Relaxed structures: P63mc ZnO(10-10) on P2/c InTaO4(010)

3 cells of ZnO(10-10) on 2 of InTaO4(010), with [0001] along [001]; the film is strained by +0.7% and −1.7% in the plane and +0.6% along its normal. The learned potential PET-MAD placed the film on the substrate, for up to three pairs of terminations. DFT then relaxed up to 6 Å on each side of the interface, with the rest of the substrate held and the rest of the film rigid, and the same atoms of each slab alone.

The interface (16 In, 112 O, 16 Ta and 48 Zn atoms), relaxed in r2SCAN+rVV10:
192
Lattice="0.1197 5.1607 0 -9.6746 0 0 0 0 57.6" pbc="T T F"
O -6.085 0.309 6.797
O -1.248 0.309 6.797
O -8.371 2.278 6.797
O -3.533 2.278 6.797
In -4.75 3.875 7.335
In 0.087 3.875 7.335
Ta -7.229 1.293 7.916
Ta -2.392 1.293 7.916
O -6.134 2.853 8.435
O -1.297 2.853 8.435
O -8.2 4.894 8.435
O -3.363 4.894 8.435
O -6.207 0.305 9.584
O -1.37 0.305 9.584
O -8.248 2.276 9.582
O -3.411 2.276 9.582
Ta -7.167 3.87 10.03
Ta -2.329 3.87 10.03
In -4.808 1.29 10.836
In 0.03 1.29 10.836
O -5.931 3.086 11.21
O -1.094 3.086 11.21
O -8.404 4.654 11.209
O -3.566 4.654 11.209
O -5.989 0.511 12.564
O -1.152 0.511 12.564
O -8.463 2.07 12.564
O -3.626 2.07 12.564
In -4.747 3.87 12.905
In 0.09 3.87 12.905
Ta -7.226 1.29 13.765
Ta -2.389 1.29 13.765
O -6.149 2.906 14.177
O -1.312 2.906 14.177
O -8.183 4.835 14.177
O -3.346 4.835 14.177
O -6.209 0.326 15.357
O -1.372 0.326 15.357
O -8.243 2.255 15.357
O -3.406 2.255 15.357
Ta -7.166 3.87 15.769
Ta -2.329 3.87 15.769
In -4.807 1.29 16.629
In 0.03 1.29 16.629
O -5.929 3.091 16.97
O -1.092 3.091 16.97
O -8.403 4.65 16.97
O -3.566 4.65 16.97
O -5.989 0.511 18.346
O -1.152 0.511 18.346
O -8.463 2.07 18.346
O -3.626 2.07 18.346
In -4.747 3.87 18.687
In 0.09 3.87 18.687
Ta -7.226 1.29 19.546
Ta -2.389 1.29 19.546
O -6.149 2.906 19.959
O -1.312 2.906 19.959
O -8.183 4.835 19.959
O -3.346 4.835 19.959
O -6.209 0.326 21.139
O -1.372 0.326 21.139
O -8.243 2.255 21.139
O -3.406 2.255 21.139
Ta -7.166 3.87 21.551
Ta -2.329 3.87 21.551
In -4.807 1.29 22.411
In 0.03 1.29 22.411
O -5.929 3.091 22.752
O -1.092 3.091 22.752
O -8.403 4.65 22.752
O -3.566 4.65 22.752
O -5.982 0.521 24.138
O -1.163 0.494 24.122
O -8.457 2.076 24.136
O -3.636 2.057 24.128
In -4.748 3.87 24.437
In -9.577 3.873 24.466
Ta -7.202 1.321 25.338
Ta -2.409 1.262 25.323
O -1.323 2.869 25.69
O -6.164 2.959 25.702
O -3.351 4.794 25.718
O -8.18 4.875 25.732
O -1.373 0.297 26.907
O -8.218 2.265 26.942
O -6.186 0.403 26.983
O -3.427 2.178 26.963
Ta -2.351 3.811 27.276
Ta -7.131 3.924 27.301
In -9.623 1.236 28.09
In -4.774 1.256 28.423
O -1.087 3.068 28.441
O -5.867 3.184 28.464
O -8.415 4.587 28.521
O -3.488 4.576 28.569
Zn -9.508 3.558 30.076
O -6.176 1.266 30.199
O -9.518 1.51 30.191
O -3.296 1.619 30.168
Zn -3.092 3.558 30.279
Zn -6.248 3.266 30.404
Zn -7.892 0.77 31.036
Zn -1.589 0.997 31.009
O -1.426 4.176 31.104
O -7.886 3.96 31.16
O -4.687 4.029 31.306
Zn -4.676 0.82 31.364
O -7.938 1.419 32.943
O -1.49 1.51 32.935
Zn -7.91 3.394 33.024
Zn -1.408 3.489 32.954
O -4.709 1.465 33.168
Zn -4.646 3.424 33.151
Zn -9.561 0.874 33.919
Zn -6.382 0.835 33.977
Zn -3.028 0.866 33.975
O -6.309 4.03 33.979
O -9.499 4.057 33.963
O -2.993 4.06 33.974
O -9.55 1.46 35.831
O -6.326 1.46 35.831
O -3.101 1.46 35.831
Zn -9.49 3.433 35.828
Zn -6.266 3.433 35.828
Zn -3.041 3.433 35.828
Zn -7.938 0.853 36.776
Zn -4.713 0.853 36.776
Zn -1.488 0.853 36.776
O -7.878 4.04 36.773
O -4.653 4.04 36.773
O -1.428 4.04 36.773
O -7.938 1.46 38.646
O -4.713 1.46 38.646
O -1.488 1.46 38.646
Zn -7.878 3.433 38.643
Zn -4.653 3.433 38.643
Zn -1.428 3.433 38.643
Zn -9.55 0.853 39.59
Zn -6.326 0.853 39.59
Zn -3.101 0.853 39.59
O -9.491 4.04 39.588
O -6.266 4.04 39.588
O -3.041 4.04 39.588
O -9.55 1.46 41.461
O -6.326 1.46 41.461
O -3.101 1.46 41.461
Zn -9.49 3.433 41.458
Zn -6.266 3.433 41.458
Zn -3.041 3.433 41.458
Zn -7.938 0.853 42.405
Zn -4.713 0.853 42.405
Zn -1.488 0.853 42.405
O -7.878 4.04 42.403
O -4.653 4.04 42.403
O -1.428 4.04 42.403
O -7.938 1.46 44.275
O -4.713 1.46 44.275
O -1.488 1.46 44.275
Zn -7.878 3.433 44.273
Zn -4.653 3.433 44.273
Zn -1.428 3.433 44.273
Zn -9.55 0.853 45.22
Zn -6.326 0.853 45.22
Zn -3.101 0.853 45.22
O -9.491 4.04 45.218
O -6.266 4.04 45.218
O -3.041 4.04 45.218
O -9.553 1.478 47.075
O -6.328 1.478 47.075
O -3.103 1.478 47.075
Zn -9.491 3.455 47.107
Zn -6.266 3.455 47.107
Zn -3.042 3.455 47.107
Zn -7.94 0.844 47.966
Zn -4.715 0.844 47.966
Zn -1.49 0.844 47.966
O -7.879 4.047 48.04
O -4.654 4.047 48.04
O -1.429 4.047 48.04
O -7.949 1.479 49.867
O -4.724 1.479 49.867
O -1.499 1.479 49.867
Zn -7.877 3.438 49.997
Zn -4.652 3.438 49.997
Zn -1.427 3.438 49.997
Zn -9.559 0.677 50.494
Zn -6.334 0.677 50.494
Zn -3.109 0.677 50.494
O -9.492 4.028 50.82
O -6.267 4.028 50.82
O -3.042 4.028 50.82

The strained slab of P63mc ZnO(10-10) alone (48 O and 48 Zn atoms), relaxed in r2SCAN+rVV10:
96
Lattice="0.1197 5.1607 0 -9.6746 0 0 0 0 33.6" pbc="T T F"
O -9.548 1.442 6.505
O -6.323 1.442 6.505
O -3.099 1.441 6.504
Zn -9.494 3.251 6.831
Zn -6.269 3.251 6.831
Zn -3.044 3.251 6.831
Zn -7.932 0.851 7.328
Zn -4.708 0.851 7.328
Zn -1.483 0.851 7.328
O -7.884 4.052 7.458
O -4.66 4.052 7.458
O -1.434 4.053 7.458
O -7.935 1.458 9.283
O -4.71 1.459 9.283
O -1.485 1.459 9.283
Zn -7.878 3.416 9.359
Zn -4.653 3.416 9.359
Zn -1.428 3.417 9.359
Zn -9.548 0.868 10.218
Zn -6.322 0.868 10.218
Zn -3.098 0.868 10.218
O -9.491 4.051 10.249
O -6.265 4.052 10.249
O -3.041 4.051 10.249
O -9.547 1.454 12.107
O -6.322 1.454 12.107
O -3.097 1.454 12.107
Zn -9.487 3.427 12.104
Zn -6.262 3.427 12.104
Zn -3.037 3.427 12.104
O -7.875 4.034 13.049
O -4.65 4.034 13.049
O -1.425 4.034 13.049
Zn -7.934 0.846 13.052
Zn -4.71 0.846 13.052
Zn -1.485 0.846 13.052
O -7.935 1.454 14.922
O -4.71 1.454 14.922
O -1.485 1.454 14.922
Zn -7.874 3.427 14.919
Zn -4.65 3.427 14.919
Zn -1.425 3.427 14.919
Zn -9.547 0.846 15.866
Zn -6.322 0.846 15.866
Zn -3.097 0.846 15.866
O -9.487 4.034 15.864
O -6.262 4.034 15.864
O -3.037 4.034 15.864
O -9.547 1.454 17.736
O -6.322 1.454 17.736
O -3.097 1.454 17.736
Zn -9.487 3.427 17.734
Zn -6.262 3.427 17.734
Zn -3.037 3.427 17.734
Zn -7.934 0.846 18.681
Zn -4.71 0.846 18.681
Zn -1.485 0.846 18.681
O -7.875 4.034 18.679
O -4.65 4.034 18.679
O -1.425 4.034 18.679
Zn -7.874 3.427 20.549
Zn -4.65 3.427 20.549
Zn -1.425 3.427 20.549
O -7.935 1.454 20.551
O -4.71 1.454 20.551
O -1.485 1.454 20.551
Zn -9.547 0.846 21.496
Zn -6.322 0.846 21.496
Zn -3.097 0.846 21.496
O -9.487 4.034 21.494
O -6.262 4.034 21.494
O -3.037 4.034 21.494
O -9.549 1.472 23.351
O -6.324 1.472 23.351
O -3.099 1.472 23.351
Zn -9.488 3.449 23.383
Zn -6.263 3.449 23.383
Zn -3.038 3.449 23.383
Zn -7.937 0.837 24.242
Zn -4.712 0.837 24.242
Zn -1.487 0.837 24.242
O -7.876 4.041 24.316
O -4.651 4.041 24.316
O -1.426 4.041 24.316
O -7.946 1.473 26.143
O -4.721 1.473 26.143
O -1.496 1.473 26.143
Zn -7.874 3.432 26.273
Zn -4.649 3.432 26.273
Zn -1.424 3.432 26.273
Zn -9.555 0.67 26.77
Zn -6.33 0.67 26.77
Zn -3.105 0.67 26.77
O -9.489 4.021 27.096
O -6.264 4.021 27.096
O -3.039 4.021 27.096
